Relaxed surfaces of CdAgGaTe3 (I-42d)

Miller indices refer to the conventional cell with roughly a = 6.3 Å, c = 37.4 Å. A slab's termination, or an adsorbate's site, needn't be the most stable one. Unless it was free, the lattice is the bulk crystal's, which may come from another functional.

A (110) slab (12 Ag, 12 Cd, 12 Ga and 36 Te atoms), relaxed in r2SCAN+rVV10:
72
Lattice="8.9484 0 0 -4.4742 18.3418 0 0 0 25.8206" pbc="T T F"
Te 6.793 1.61 6.576
Te -2.421 13.672 6.626
Te 6.885 7.468 6.936
Te 2.158 7.608 6.923
Te 2.263 1.741 7.276
Te 2.215 13.905 7.255
Cd 4.694 0.451 7.824
Ga 0.094 6.405 7.818
Ga 4.49 12.751 7.77
Cd 8.817 0.369 7.905
Ag 4.474 6.495 7.852
Ag -0.25 12.74 7.958
Ag 6.727 2.66 9.118
Ag -2.248 14.817 9.123
Cd 6.708 9.041 9.226
Cd 2.283 9.056 9.323
Te 4.509 10.781 9.434
Ga 2.275 3.098 9.493
Te -0.006 4.456 9.504
Ga 2.15 15.192 9.533
Te -0.052 16.618 9.51
Te 4.534 4.438 9.639
Te 4.433 16.524 9.62
Te -0.003 10.686 9.737
Te 6.579 7.542 11.647
Te 2.201 1.592 11.66
Te 6.749 1.557 11.736
Te 2.352 7.425 11.662
Te 2.176 13.702 11.73
Ga 4.515 5.936 11.813
Ag -0.057 6.052 11.793
Ag 4.51 12.217 11.829
Te -2.13 13.728 11.756
Cd -0.022 18.255 11.835
Ga 0.011 12.195 11.89
Cd 4.492 18.192 11.89
Ga 6.722 3.024 13.93
Cd 2.255 9.021 13.93
Ag 2.273 3.046 13.991
Cd 6.689 9.084 13.985
Ga -2.196 15.107 14.008
Ag 2.18 15.223 14.028
Te -0.062 4.532 14.091
Te 4.581 4.557 14.065
Te 0.038 10.728 14.084
Te 4.438 10.763 14.16
Te 4.589 16.596 14.159
Te -0.132 16.713 14.174
Te 6.709 1.515 16.084
Te 2.196 7.353 16.2
Te -2.178 13.609 16.182
Ga -0.088 6.021 16.287
Te 6.66 7.447 16.311
Ga 4.512 12.269 16.327
Te 2.232 13.627 16.317
Te 2.272 1.61 16.387
Cd -4.428 18.227 16.498
Cd -0.003 18.212 16.595
Ag 4.464 5.646 16.698
Ag 0.015 11.831 16.703
Ag 6.462 3.57 17.863
Cd 2.105 9.54 17.916
Cd -2.017 9.622 17.997
Ga 2.331 15.576 18.002
Ag -2.238 15.666 17.968
Ga 2.253 3.58 18.051
Te 4.5 10.912 18.545
Te -0.022 4.734 18.565
Te 0.174 16.639 18.884
Te 4.395 16.779 18.897
Te 4.29 4.501 19.195
Te 0.081 10.781 19.245

A (106) slab (20 Ag, 20 Cd, 20 Ga and 60 Te atoms), relaxed in r2SCAN+rVV10:
120
Lattice="6.3275 0 0 0 52.7922 0 0 0 23.4899" pbc="T T F"
Te 1.611 41.25 6.544
Te 1.777 27.824 6.665
Te 1.427 32.382 6.731
Te 1.63 45.771 6.81
Te 1.49 10.176 6.873
Te 1.656 36.546 7.028
Te 1.495 14.333 7.146
Te 1.76 23.333 7.077
Te 1.447 49.877 7.147
Te 1.83 18.902 7.261
Te 1.367 1.209 7.404
Te 1.937 5.68 7.455
Ag 0.483 38.989 7.49
Cd 0.399 29.928 7.642
Ag 0.459 25.67 7.681
Ga 0.331 34.426 7.717
Cd 0.387 43.423 7.655
Ga 0.341 12.158 7.901
Ag 0.393 21.149 7.86
Cd 0.34 16.73 7.975
Ag 0.527 7.965 8.096
Cd 0.294 3.699 8.327
Ga 0.753 47.626 8.335
Ga 0.269 51.86 8.253
Cd 2.883 41.056 8.978
Ag 2.794 32.06 9.118
Te 4.563 38.791 9.052
Cd 2.906 27.646 9.185
Te 4.548 34.348 9.18
Ga 3.154 36.602 9.181
Ga 2.992 23.283 9.302
Te 4.598 25.405 9.304
Ag 2.736 45.568 9.342
Ag 2.641 9.947 9.362
Te 4.647 29.989 9.45
Te 4.571 43.339 9.435
Te 4.652 12.08 9.492
Cd 3.099 14.452 9.494
Ga 3.041 19.011 9.55
Te 4.569 21.145 9.481
Ag 2.74 49.415 9.574
Cd 3.056 1.271 9.677
Te 4.639 7.912 9.708
Te 4.562 16.83 9.695
Te 4.829 47.511 9.664
Ga 3.065 5.825 9.791
Te 4.596 51.691 9.821
Te 4.519 3.592 10.059
Ag 0.006 34.356 11.293
Cd 6.205 38.799 11.3
Te 1.623 36.592 11.352
Te 1.447 41.146 11.464
Ga 6.099 43.181 11.539
Ag 6.3 21.165 11.63
Te 1.611 23.377 11.59
Cd 6.14 25.523 11.596
Te 1.411 27.858 11.629
Ga 6.131 29.919 11.609
Te 1.459 32.024 11.577
Te 1.553 18.891 11.745
Te 1.383 45.287 11.745
Te 1.459 5.758 11.913
Ga 6.131 7.864 11.881
Te 1.411 9.924 11.861
Cd 6.14 12.26 11.894
Te 1.611 14.405 11.9
Ag 6.3 16.618 11.86
Ga 6.099 47.394 11.951
Te 1.447 49.429 12.026
Te 1.623 1.191 12.138
Ag 0.006 3.427 12.197
Cd 6.205 51.775 12.19
Te 4.519 34.191 13.431
Ga 3.065 31.958 13.699
Te 4.596 38.884 13.669
Te 4.562 20.953 13.795
Te 4.639 29.871 13.782
Cd 3.056 36.511 13.813
Te 4.829 43.064 13.826
Ga 3.041 18.772 13.94
Ag 2.74 41.16 13.916
Te 4.647 7.793 14.04
Te 4.569 16.637 14.009
Cd 3.099 23.331 13.996
Te 4.652 25.703 13.998
Ag 2.641 27.835 14.128
Ag 2.736 45.007 14.148
Te 4.571 47.236 14.055
Te 4.598 12.378 14.186
Ga 2.992 14.5 14.188
Ga 3.154 1.181 14.309
Te 4.548 3.434 14.309
Cd 2.906 10.136 14.305
Ag 2.794 5.722 14.372
Te 4.563 51.783 14.438
Cd 2.883 49.519 14.512
Cd 0.294 34.084 15.163
Ga 0.269 38.714 15.237
Ga 0.753 42.949 15.155
Ag 0.527 29.817 15.394
Cd 0.34 21.052 15.515
Ag 0.393 16.634 15.63
Ga 0.341 25.625 15.589
Ga 0.331 3.356 15.773
Cd 0.399 7.855 15.848
Ag 0.459 12.112 15.809
Cd 0.387 47.151 15.835
Te 1.937 32.103 16.035
Ag 0.483 51.586 16
Te 1.367 36.573 16.086
Te 1.83 18.88 16.229
Te 1.495 23.449 16.344
Te 1.447 40.697 16.343
Te 1.76 14.45 16.413
Te 1.656 1.237 16.462
Te 1.49 27.606 16.617
Te 1.63 44.803 16.68
Te 1.427 5.4 16.759
Te 1.777 9.958 16.825
Te 1.611 49.325 16.946

A (105) slab (12 Ag, 12 Cd, 12 Ga and 36 Te atoms), relaxed in r2SCAN+rVV10 with the first 29 atoms held:
72
Lattice="6.3275 0 0 -3.1637 24.2209 0 0 0 28.427" pbc="T T F"
Te -1.676 14.148 11.412
Te 4.817 9.608 11.644
Cd 3.164 11.823 11.591
Ag 3.164 7.444 11.992
Te 4.818 5.252 12.19
Ag 3.164 3.059 12.388
Te 4.817 0.896 12.735
Cd 0 22.901 12.789
Te 1.487 20.576 12.968
Ga 0 18.447 13.125
Te 1.582 16.376 13.333
Ag 0 14.136 13.585
Te 1.676 11.988 13.916
Cd 0 9.757 13.986
Te 1.51 7.418 14.183
Ga 0 5.303 14.323
Te 1.509 3.185 14.585
Ga 0 1.068 14.848
Te -1.654 23.174 14.988
Cd 3.164 20.835 15.184
Te -1.487 18.604 15.255
Ag 3.164 16.455 15.585
Te -1.582 14.215 15.838
Ga 3.164 12.145 16.046
Te 4.651 10.015 16.203
Te 4.817 5.475 16.435
Cd 3.164 7.691 16.382
Ag 3.164 3.312 16.783
Te 4.818 1.119 16.981
Te -0.976 9.294 7.014
Te 5.016 5.038 7.708
Te 4.758 0.444 7.961
Ag 3.257 10.491 7.972
Te 1.573 20.516 7.986
Ag 3.641 7.429 8.068
Cd 3.589 2.886 8.563
Te 2.097 16.199 8.802
Ga 0.413 22.558 8.844
Ga -0.087 9.411 9.429
Te 1.386 11.632 9.408
Ag 0.579 18.415 9.379
Cd 0.402 14.273 9.641
Te 1.54 7.348 9.776
Ga -0.053 5.252 9.949
Te 1.447 3.081 10.23
Cd -0.008 0.696 10.322
Ag 2.734 20.432 10.478
Te -1.583 22.582 10.466
Te -1.592 18.438 11.028
Ga 3.166 16.329 11.175
Ag -0.186 23.298 17.317
Te 1.564 21.073 17.484
Te 1.417 16.466 17.699
Cd -0.085 18.806 17.711
Ga -0.026 14.263 18.014
Te 1.573 12.182 18.16
Te 1.58 8.017 18.705
Ag -0.413 10.187 18.683
Cd 0.009 5.669 18.847
Te 1.433 3.281 18.954
Ga -2.77 21.225 19.077
Ga -0.091 1.11 19.245
Cd 3.588 16.587 19.372
Te -1.52 23.344 19.716
Ag 3.75 12.211 19.819
Te -1.651 19.113 20.043
Ga 3.579 8.03 20.321
Te -1.19 14.533 20.312
Cd 3.618 3.445 20.616
Te 4.752 5.912 21.196
Te 4.742 10.083 21.167
Te 4.755 1.089 21.306

A (001) slab (4 Ag, 4 Cd, 4 Ga and 12 Te atoms), relaxed in r2SCAN+rVV10 with the first 14 atoms held:
24
Lattice="6.3275 0 0 0 6.3275 0 0 0 32.7418" pbc="T T F"
Te 1.509 1.582 11.785
Te 4.818 4.746 11.785
Ga 0 0 13.218
Ag 3.164 3.164 13.317
Te 4.817 1.487 14.728
Te 1.51 4.84 14.728
Cd 3.164 0 16.371
Cd 0 3.164 16.371
Te 1.676 1.654 18.014
Te 4.651 4.674 18.014
Ag 0 0 19.425
Ga 3.164 3.164 19.524
Te 4.746 1.654 20.956
Te 1.582 4.673 20.956
Te 4.598 2.001 8.677
Te 1.73 4.327 8.677
Cd 0 0 8.816
Ag 3.164 0 10.096
Ga 0 3.164 10.298
Ga 0 3.164 22.439
Ag 3.164 0 22.628
Te 1.71 1.971 24.08
Te 4.617 4.356 24.08
Cd 0 0 24.202

A (110) slab (20 Ag, 20 Cd, 20 Ga and 60 Te atoms), relaxed in r2SCAN+rVV10 with the first 48 atoms held:
120
Lattice="8.9484 0 0 -4.4742 18.3418 0 0 0 34.769" pbc="T T F"
Te 0.016 10.814 13.911
Ag 2.237 3.054 14.029
Ga 6.711 3.153 14.029
Te 4.525 4.585 13.978
Cd -2.237 9.171 14.029
Cd 2.237 9.171 14.029
Ga -2.237 15.189 14.029
Ag 2.237 15.287 14.029
Te -0.118 16.699 14.045
Te 4.592 16.699 14.013
Te -0.051 4.585 14.08
Te 4.458 10.814 14.146
Te 6.695 1.643 16.148
Te 2.12 7.528 16.25
Te -2.288 13.756 16.215
Cd 0 0 16.266
Cd 4.474 0 16.266
Ga 0 6.018 16.266
Ag 4.474 6.117 16.266
Te 6.829 7.528 16.282
Ag 0 12.225 16.266
Ga 4.474 12.324 16.266
Te 2.288 13.756 16.317
Te 2.253 1.643 16.384
Te 4.49 10.814 18.386
Ag 6.711 3.054 18.503
Ga 2.237 3.153 18.503
Te 0.051 4.585 18.452
Cd -2.237 9.171 18.503
Cd 2.237 9.171 18.503
Ga 2.237 15.189 18.503
Ag -2.237 15.287 18.503
Te 0.118 16.699 18.487
Te 4.357 16.699 18.519
Te 4.423 4.585 18.554
Te -0.016 10.814 18.621
Te 2.221 1.643 20.623
Cd 0 0 20.74
Cd 4.474 0 20.74
Ga 4.474 6.018 20.74
Ag 0 6.117 20.74
Te 6.594 7.528 20.724
Ag 4.474 12.225 20.74
Ga 0 12.324 20.74
Te 2.186 13.756 20.689
Te 2.355 7.528 20.756
Te -2.186 13.756 20.791
Te 6.727 1.643 20.858
Te 6.763 1.795 6.597
Te -2.453 13.765 6.6
Te 6.875 7.554 6.918
Te 2.129 7.701 6.926
Te 2.217 13.975 7.202
Te 2.251 1.855 7.253
Ga 4.477 12.804 7.741
Cd 4.682 0.562 7.795
Ga 0.073 6.483 7.814
Ag 4.458 6.598 7.812
Cd 8.79 0.508 7.862
Ag -0.252 12.826 7.859
Ag -2.265 14.882 9.115
Ag 6.714 2.742 9.187
Cd 6.691 9.095 9.235
Cd 2.261 9.106 9.356
Te 4.491 10.839 9.41
Te -0.06 16.691 9.434
Ga 2.27 3.207 9.475
Te -0.014 4.551 9.522
Ga 2.149 15.275 9.475
Te 4.42 16.625 9.522
Te 4.525 4.546 9.599
Te -0.022 10.772 9.631
Te 2.207 1.684 11.632
Te 2.356 7.544 11.736
Te 6.579 7.624 11.67
Te 2.161 13.794 11.678
Te 6.724 1.659 11.812
Ga 4.506 6.029 11.772
Ag -0.04 6.156 11.801
Ga -0.015 12.3 11.756
Ag 4.473 12.272 11.8
Te -2.176 13.808 11.753
Cd -4.467 18.317 11.754
Cd -0.031 18.327 11.752
Ag 2.236 3.102 22.969
Ga 6.696 3.129 23.013
Te 4.535 4.638 23.016
Cd 2.244 9.146 23.015
Cd 6.68 9.156 23.017
Te 0.013 10.83 22.957
Ga -2.205 15.2 22.997
Ag 2.197 15.327 22.968
Te 4.594 16.715 23.034
Te -0.076 4.623 23.091
Te 4.444 10.855 23.137
Te -0.133 16.795 23.099
Te 6.69 1.601 25.138
Te 2.183 7.454 25.247
Te -2.186 13.717 25.17
Te 2.224 13.722 25.247
Ga -0.088 6.104 25.294
Te 6.651 7.521 25.335
Ga 4.507 12.378 25.294
Te 2.254 1.668 25.359
Cd -4.451 18.277 25.413
Cd -0.02 18.266 25.534
Ag 0.002 11.913 25.582
Ag 4.446 5.711 25.654
Ag 6.46 3.655 26.91
Cd 2.079 9.679 26.907
Ga 2.24 3.633 27.028
Cd -2.03 9.733 26.974
Ga 2.31 15.654 26.955
Ag -2.254 15.769 26.957
Te 4.488 11.026 27.516
Te -0.02 4.804 27.567
Te 4.366 16.872 27.843
Te 0.164 16.725 27.851
Te 4.259 4.594 28.169
Te 0.052 10.966 28.172
